Hf2Ru3Sn (P-3m1)

This crystal was modelled from Sc2Ru3Sn (P-3m1; itself a constructed crystal) by replacing Sc by Hf.

How was it computed?
r2SCAN: meta-GGA DFT (our DFT code), gave the structure
HSE06: hybrid DFT (our DFT code), relaxed for itself
PBEsol: plane-wave DFT (our DFT code), relaxed for itself
HISS+SOC: hybrid DFT (our DFT code), at the r2SCAN geometry

Computing times, on virtual CPUs of a shared AMD EPYC server
Method | k-points | One run
r2SCAN (our DFT code) | 10×10×7 | 71 s on 1 CPU
r2SCAN (VASP) | 10×10×7 | not given
PBEsol (our DFT code) | 10×10×7 | 39 s on 1 CPU
LAK (VASP) | 10×10×7 | not given
r2SCAN-L (VASP) | 10×10×7 | not given
HISS+SOC (our DFT code) | 10×10×7 | 3.1 min on 16 CPUs
HSE06 (our DFT code) | 10×10×7 | 53 s on 12 CPUs
RPA@r2SCAN (VASP) | n/a | not given
One run is the wall time to compute the 6-atom cell from scratch, at fixed geometry with those k-points, plus any analysis of its bands, orbitals and charges, which differs between methods. The RPA's time for a cell covers about twenty starts of its program, on the primitive cell and several k-meshes, which count as one run.

HISS is a doubly range-separated hybrid on PBE, with exact exchange only at middle range.

What does the calculation predict?
Property | Method and value
Band gap (eV) | r2SCAN gives 0.45, HSE06 gives 0.95, PBEsol gives 0.22, HISS+SOC gives 1.37
Formation energy (eV/atom) | r2SCAN gives −0.753, HSE06 gives −0.929, PBEsol gives −0.677
Volume per atom (Å³) | r2SCAN gives 16.58, HSE06 gives 16.48, PBEsol gives 16.31
Bulk modulus (GPa) | PBEsol gives 217
Harmonic-mean hole mass (m_e) | r2SCAN gives 0.19, HSE06 gives 0.23
Shear modulus (GPa) | PBEsol gives 115
Debye temperature from elasticity (K) | PBEsol gives 386
Highest TO phonon at Γ (cm⁻¹) | PBEsol gives 226

In r2SCAN the gap is nearly direct; the conduction edge is mainly Ru d.

What is known of its stability?
At 0 K, PBEsol finds no imaginary vibration at the zone centre. The RPA's numerical error is about 5 meV per atom in a crystal with a clear gap and 15 in one without, or at times three times that, so it doesn't resolve smaller differences. In RPA@r2SCAN (VASP), at the r2SCAN geometry, this crystal's formation energy from the elements is −0.752 eV/atom.

Where are the atoms?
The crystal is trigonal (P-3m1). Its primitive cell in extended XYZ format, in Å:
6
Lattice="4.5368 0 0 -2.2684 3.9289 0 0 0 5.5799" pbc="T T T"
Hf 0 2.619 0.974
Hf 2.268 1.31 4.606
Ru 0 0 0
Ru 0 2.619 3.77
Ru 2.268 1.31 1.81
Sn 0 0 2.79